Relaxed structures: Immm Sr2PdO3(001) on Fd-3m Si(110)

3 cells of Sr2PdO3(001) on 2 of Si(110), with [010] along [1-10]; the film is strained by +2.9% and −3.8% in the plane and +0.8% along its normal. The learned potential PET-MAD placed the film on the substrate, for up to three pairs of terminations. DFT then relaxed up to 6 Å on each side of the interface, with the rest of the substrate held and the rest of the film rigid, and the same atoms of each slab alone.

The interface (4 H, 36 O, 12 Pd, 48 Si and 24 Sr atoms), relaxed in r2SCAN+rVV10:
124
Lattice="3.8403 0 0 0 10.862 0 0 0 64" pbc="T T F"
H 0.008 2.223 7.681
H 1.932 4.58 7.681
H 0.008 7.654 7.681
H 1.932 10.011 7.681
Si 1.927 0.02 8.897
Si 0.008 1.355 8.898
Si 1.927 5.451 8.897
Si 0.008 6.786 8.898
Si 0.006 2.723 10.797
Si 1.927 4.077 10.796
Si 0.006 8.154 10.797
Si 1.927 9.508 10.796
Si 1.922 0.004 12.711
Si 0.004 1.359 12.71
Si 1.922 5.435 12.711
Si 0.004 6.79 12.71
Si 0 2.716 14.624
Si 1.92 4.073 14.624
Si 0 8.146 14.624
Si 1.92 9.504 14.624
Si 1.92 0 16.544
Si 0 1.358 16.544
Si 1.92 5.431 16.544
Si 0 6.789 16.544
Si 0 2.716 18.465
Si 1.92 4.073 18.465
Si 0 8.146 18.465
Si 1.92 9.504 18.465
Si 1.92 0 20.385
Si 0 1.358 20.385
Si 1.92 5.431 20.385
Si 0 6.789 20.385
Si 0 2.716 22.305
Si 1.92 4.073 22.305
Si 0 8.146 22.305
Si 1.92 9.504 22.305
Si 1.92 0 24.225
Si 0 1.358 24.225
Si 1.92 5.431 24.225
Si 0 6.789 24.225
Si 1.921 4.042 26.138
Si 0 8.188 26.097
Si 0.001 2.669 26.181
Si 1.92 9.535 26.19
Si 1.92 5.527 28
Si 0 6.855 28.003
Si 0 1.3 28.119
Si 1.92 10.787 28.213
Si 1.919 3.776 29.469
Si 0 8.156 29.895
Si 3.839 2.629 30.077
Si 1.921 9.431 30.232
O 1.921 10.156 31.684
Sr 0.003 0.624 32.8
O 1.926 2.387 33.007
O 1.929 5.959 32.98
Sr 0.009 7.481 32.993
Sr 0.006 4.034 33.065
O 0.007 9.48 34.507
O 0.006 2.029 34.93
Pd 1.926 2.337 35.015
O 0.008 5.657 34.971
Pd 1.928 5.981 35.021
Pd 1.927 9.462 34.97
Sr 0.007 0.436 36.851
Sr 0.007 4.022 36.896
Sr 0.008 7.655 36.894
O 1.927 2.254 37.094
O 1.928 5.922 37.085
O 1.928 9.484 37.076
O 0.007 0.46 39.357
O 0.007 4.081 39.357
O 0.007 7.701 39.357
Sr 1.928 2.213 39.525
Sr 1.928 5.834 39.525
Sr 1.928 9.454 39.525
O 1.924 0.227 41.434
Pd 0.005 0.506 41.423
O 1.924 3.847 41.434
Pd 0.005 4.126 41.423
O 1.924 7.468 41.434
Pd 0.005 7.747 41.423
Sr 1.926 2.21 43.324
Sr 1.926 5.831 43.324
Sr 1.926 9.452 43.324
O 0.006 0.461 43.492
O 0.006 4.082 43.492
O 0.006 7.702 43.492
O 1.927 2.27 45.798
O 1.927 5.891 45.798
O 1.927 9.512 45.798
Sr 0.008 0.403 45.966
Sr 0.008 4.024 45.966
Sr 0.008 7.644 45.966
O 0.004 2.037 47.875
Pd 1.925 2.316 47.864
O 0.004 5.658 47.875
Pd 1.925 5.937 47.864
O 0.004 9.278 47.875
Pd 1.925 9.557 47.864
Sr 0.006 0.4 49.765
Sr 0.006 4.021 49.765
Sr 0.006 7.641 49.765
O 1.926 2.271 49.933
O 1.926 5.892 49.933
O 1.926 9.513 49.933
O 0.009 0.46 52.229
O 0.009 4.081 52.229
O 0.009 7.702 52.229
Sr 1.925 2.209 52.4
Sr 1.925 5.83 52.4
Sr 1.925 9.45 52.4
O 1.928 0.205 54.335
Pd 0.008 0.502 54.296
O 1.928 3.826 54.335
Pd 0.008 4.122 54.296
O 1.928 7.447 54.335
Pd 0.008 7.743 54.296
Sr 1.928 2.219 56.202
Sr 1.928 5.84 56.202
Sr 1.928 9.46 56.202
O 0.008 0.481 56.349
O 0.008 4.101 56.349
O 0.008 7.722 56.349

The strained slab of Immm Sr2PdO3(001) alone (36 O, 12 Pd and 24 Sr atoms), relaxed in r2SCAN+rVV10:
72
Lattice="3.8403 0 0 0 10.862 0 0 0 38.4" pbc="T T F"
O 1.931 2.29 7.484
O 1.931 5.91 7.484
O 1.931 9.531 7.484
Sr 0.011 0.403 7.644
Sr 0.011 4.024 7.644
Sr 0.011 7.644 7.644
O 0.011 1.995 9.514
Pd 1.931 2.312 9.542
O 0.011 5.616 9.514
Pd 1.931 5.932 9.542
O 0.011 9.236 9.514
Pd 1.931 9.553 9.542
Sr 0.011 0.395 11.452
Sr 0.011 4.016 11.452
Sr 0.011 7.637 11.452
O 1.931 2.271 11.616
O 1.931 5.891 11.617
O 1.931 9.512 11.616
O 0.01 0.454 13.911
O 0.01 4.075 13.911
O 0.01 7.696 13.911
Sr 1.932 2.207 14.079
Sr 1.932 5.828 14.079
Sr 1.932 9.449 14.079
O 1.928 0.221 15.989
Pd 0.009 0.5 15.977
O 1.928 3.842 15.989
Pd 0.009 4.121 15.977
O 1.928 7.463 15.989
Pd 0.009 7.741 15.977
Sr 1.93 2.205 17.878
Sr 1.93 5.825 17.878
Sr 1.93 9.446 17.878
O 0.01 0.455 18.046
O 0.01 4.076 18.046
O 0.01 7.696 18.046
O 1.931 2.265 20.353
O 1.931 5.885 20.353
O 1.931 9.506 20.353
Sr 0.012 0.397 20.521
Sr 0.012 4.018 20.521
Sr 0.012 7.638 20.521
O 0.007 2.031 22.43
Pd 1.929 2.31 22.419
O 0.007 5.652 22.43
Pd 1.929 5.931 22.419
O 0.007 9.273 22.43
Pd 1.929 9.552 22.419
Sr 0.01 0.394 24.32
Sr 0.01 4.015 24.32
Sr 0.01 7.636 24.32
O 1.93 2.265 24.488
O 1.93 5.886 24.488
O 1.93 9.507 24.488
O 0.013 0.454 26.783
O 0.013 4.075 26.783
O 0.013 7.696 26.783
Sr 1.929 2.203 26.955
Sr 1.929 5.824 26.955
Sr 1.929 9.445 26.955
O 1.931 0.2 28.89
Pd 0.012 0.496 28.85
O 1.931 3.82 28.89
Pd 0.012 4.117 28.85
O 1.931 7.441 28.89
Pd 0.012 7.737 28.85
Sr 1.931 2.213 30.757
Sr 1.931 5.834 30.757
Sr 1.931 9.454 30.757
O 0.011 0.475 30.904
O 0.011 4.096 30.904
O 0.011 7.716 30.904
